Relaxed structures: P-43m Cu3VS4(100) on Cmc21 SrBi2Ta2O9(100)

2 cells of Cu3VS4(100) on 2 of SrBi2Ta2O9(100), with [011] along [01-1]; the film is strained by +3.6% and +3.3% in the plane and −1.3% along its normal. The learned potential PET-MAD placed the film on the substrate, for up to three pairs of terminations. DFT then relaxed up to 6 Å on each side of the interface, with the rest of the substrate held and the rest of the film rigid, and the same atoms of each slab alone.

The interface (16 Bi, 30 Cu, 72 O, 40 S, 8 Sr, 16 Ta and 10 V atoms), relaxed in r2SCAN+rVV10:
192
Lattice="5.518 5.5331 0 -5.518 5.5331 0 0 0 67.2" pbc="T T F"
O -1.363 5.213 7.453
O 4.155 5.213 7.453
O -4.125 5.875 7.453
O 1.393 5.875 7.453
Bi -0.221 0.95 8.562
Bi -2.981 4.596 8.55
Bi 2.537 4.596 8.55
Bi -0.221 6.483 8.562
O 0.115 4.758 9.863
O -2.646 6.312 9.863
O 2.872 6.312 9.863
O 0.115 10.291 9.863
O -1.224 2.709 11.602
O 1.533 2.82 11.608
O -1.224 8.242 11.602
O 1.533 8.353 11.608
Ta 0.074 4.178 11.663
Ta -2.684 6.886 11.664
Ta 2.834 6.886 11.664
Ta 0.074 9.712 11.663
O -1.313 5.49 12.124
O 4.205 5.49 12.124
O -4.073 5.575 12.123
O 1.445 5.575 12.123
Sr 0.033 1.392 13.74
O 0.132 3.922 13.74
Sr -2.725 4.141 13.74
Sr 2.792 4.141 13.74
Sr 0.034 6.925 13.74
O -2.627 7.144 13.74
O 2.891 7.144 13.74
O 0.132 9.455 13.74
O -1.349 5.449 15.453
O 4.169 5.449 15.453
O -4.108 5.617 15.453
O 1.41 5.617 15.453
O -1.154 2.648 15.841
O 1.605 2.885 15.841
Ta 0.073 4.16 15.842
Ta -2.685 6.906 15.842
Ta 2.832 6.906 15.842
O -1.154 8.182 15.841
O 1.605 8.418 15.841
Ta 0.073 9.693 15.842
O 0.152 4.501 17.69
O -2.607 6.566 17.69
O 2.911 6.565 17.69
O 0.152 10.034 17.69
Bi -0.213 1.216 18.685
Bi -2.972 4.317 18.685
Bi 2.546 4.317 18.685
Bi -0.213 6.749 18.685
O -1.463 2.712 19.896
O 1.296 2.821 19.896
O -1.463 8.245 19.896
O 1.296 8.354 19.896
O -1.463 5.478 19.962
O 4.055 5.479 19.962
O -4.222 5.588 19.962
O 1.296 5.588 19.962
Bi -0.213 3.983 21.173
Bi -2.972 7.083 21.173
Bi 2.546 7.083 21.173
Bi -0.213 9.516 21.173
O 0.152 1.734 22.168
O -2.607 3.799 22.168
O 2.911 3.799 22.168
O 0.152 7.267 22.168
Ta 0.074 1.393 24.016
Ta -2.685 4.14 24.016
Ta 2.833 4.14 24.016
O -1.154 5.415 24.017
O 4.364 5.415 24.017
O -3.913 5.651 24.017
O 1.605 5.651 24.017
Ta 0.073 6.926 24.016
O -1.349 2.682 24.405
O 1.41 2.851 24.405
O -1.349 8.215 24.405
O 1.41 8.384 24.405
O 0.132 1.156 26.118
Sr 0.033 4.158 26.118
O -2.627 4.377 26.118
O 2.891 4.378 26.118
O 0.132 6.689 26.118
Sr -2.725 6.908 26.118
Sr 2.792 6.908 26.118
Sr 0.034 9.691 26.118
O -1.311 2.729 27.798
O 1.437 2.82 27.808
O -1.321 8.257 27.753
O 1.451 8.323 27.798
Ta 0.079 1.393 28.19
Ta -2.687 4.147 28.18
O -1.234 5.472 28.19
O 4.283 5.505 28.181
O -3.991 5.577 28.192
Ta 0.052 6.929 28.169
Ta 2.847 4.12 28.268
O 1.52 5.595 28.279
O -2.647 3.683 30.032
O 0.013 7.396 30.021
O 0.133 1.78 30.057
O 3.015 3.732 30.059
Bi 2.408 7.311 30.875
Bi -0.101 3.486 31.316
Bi -1.005 8.369 31.655
O -1.799 6.463 32.063
O -1.519 2.254 32.236
Bi -3.818 6.21 32.312
O 1.215 8.191 32.327
O 1.452 2.707 32.466
Cu 2.577 7.996 33.806
S 1.569 6.354 35.023
S -1.39 8.88 34.998
S -1.429 3.464 35.106
S -4.022 6.221 35.074
Cu 0.077 2.092 36.237
Cu 2.877 4.849 36.229
V -2.671 7.616 36.198
Cu 0.072 7.631 36.259
V 2.834 7.624 36.297
Cu -2.719 4.861 36.379
S 1.561 3.374 37.441
S 4.15 6.321 37.507
S -1.405 6.361 37.503
S 1.526 8.876 37.571
Cu -2.7 7.64 38.876
Cu 2.857 7.588 38.91
S -1.395 3.375 40.285
S -3.971 6.323 40.285
S 1.547 6.323 40.285
S -1.395 8.908 40.285
Cu 0.077 2.079 41.527
Cu -2.689 4.847 41.53
Cu 2.829 4.847 41.53
V -2.682 7.615 41.526
Cu 0.077 7.612 41.527
V 2.836 7.615 41.526
S 1.543 3.371 42.77
S -1.396 6.322 42.771
S 4.122 6.322 42.771
S 1.543 8.904 42.77
Cu -2.684 7.615 44.163
Cu 2.834 7.615 44.163
S -1.395 3.375 45.559
S -3.971 6.323 45.559
S 1.547 6.323 45.559
S -1.395 8.908 45.559
Cu 0.077 2.079 46.802
Cu -2.689 4.847 46.804
Cu 2.829 4.847 46.804
V -2.682 7.615 46.801
Cu 0.077 7.612 46.802
V 2.836 7.615 46.801
S 1.543 3.371 48.044
S -1.396 6.322 48.045
S 4.122 6.322 48.045
S 1.543 8.904 48.044
Cu -2.684 7.615 49.437
Cu 2.834 7.615 49.437
S -1.395 3.375 50.834
S -3.971 6.323 50.834
S 1.547 6.323 50.834
S -1.395 8.908 50.834
Cu 0.077 2.079 52.077
Cu -2.689 4.847 52.079
Cu 2.829 4.847 52.079
V -2.682 7.615 52.076
Cu 0.077 7.612 52.077
V 2.836 7.615 52.076
S 1.543 3.371 53.319
S -1.396 6.322 53.32
S 4.122 6.322 53.32
S 1.543 8.904 53.319
Cu -2.684 7.617 54.696
Cu 2.838 7.619 54.737
S -1.395 3.371 56.14
S -3.963 6.332 56.1
S 1.555 6.329 56.144
S -1.397 8.904 56.093
V -2.677 7.618 57.314
Cu 0.073 2.049 57.36
Cu -2.72 4.843 57.359
Cu 2.881 4.857 57.363
V 2.84 7.616 57.427
Cu 0.089 7.663 57.356
S 1.531 3.396 58.602
S -1.37 6.307 58.603
S 4.127 6.327 58.609
S 1.553 8.903 58.609
Cu -2.683 7.614 59.768

The strained slab of P-43m Cu3VS4(100) alone (30 Cu, 40 S and 10 V atoms), relaxed in r2SCAN+rVV10:
80
Lattice="5.518 5.5331 0 -5.518 5.5331 0 0 0 40.32" pbc="T T F"
Cu 2.838 7.62 7.207
S -1.371 3.393 8.371
S -3.963 6.328 8.366
S 1.536 6.31 8.373
S -1.388 8.909 8.366
Cu 0.094 2.043 9.618
Cu 2.883 4.841 9.618
Cu -2.717 4.863 9.619
V -2.676 7.619 9.552
Cu 0.074 7.66 9.618
V 2.842 7.618 9.656
S 1.557 3.372 10.835
S -1.391 6.332 10.836
S 4.129 6.329 10.874
S 1.556 8.908 10.875
Cu -2.672 7.623 12.23
Cu 2.846 7.623 12.264
S -1.383 3.383 13.643
S -3.959 6.33 13.643
S 1.559 6.33 13.643
S -1.383 8.916 13.643
Cu 0.089 2.087 14.885
Cu -2.677 4.855 14.887
Cu 2.841 4.855 14.887
V -2.67 7.623 14.884
Cu 0.089 7.62 14.885
V 2.848 7.623 14.884
S 1.555 3.378 16.128
S -1.384 6.33 16.129
S 4.134 6.33 16.129
S 1.555 8.912 16.128
Cu -2.672 7.622 17.52
Cu 2.846 7.622 17.52
S -1.383 3.383 18.917
S -3.959 6.33 18.917
S 1.559 6.33 18.917
S -1.383 8.916 18.917
Cu 0.089 2.087 20.16
Cu -2.677 4.855 20.162
Cu 2.841 4.855 20.162
V -2.67 7.623 20.159
Cu 0.089 7.62 20.16
V 2.848 7.623 20.159
S 1.555 3.378 21.402
S -1.384 6.33 21.403
S 4.134 6.33 21.403
S 1.555 8.912 21.402
Cu -2.672 7.622 22.795
Cu 2.846 7.622 22.795
S -1.383 3.383 24.192
S -3.959 6.33 24.192
S 1.559 6.33 24.192
S -1.383 8.916 24.192
Cu 0.089 2.087 25.434
Cu -2.677 4.855 25.437
Cu 2.841 4.855 25.437
V -2.67 7.623 25.433
Cu 0.089 7.62 25.434
V 2.848 7.623 25.433
S 1.555 3.378 26.677
S -1.384 6.33 26.678
S 4.134 6.33 26.678
S 1.555 8.912 26.677
Cu -2.673 7.625 28.054
Cu 2.85 7.627 28.095
S -1.383 3.378 29.498
S -3.952 6.339 29.458
S 1.567 6.337 29.502
S -1.386 8.911 29.451
Cu 0.084 2.056 30.718
Cu -2.709 4.851 30.717
Cu 2.893 4.864 30.721
V -2.665 7.625 30.672
Cu 0.101 7.671 30.714
V 2.852 7.624 30.785
S 1.543 3.404 31.96
S -1.359 6.314 31.961
S 4.138 6.335 31.967
S 1.565 8.911 31.967
Cu -2.671 7.621 33.126
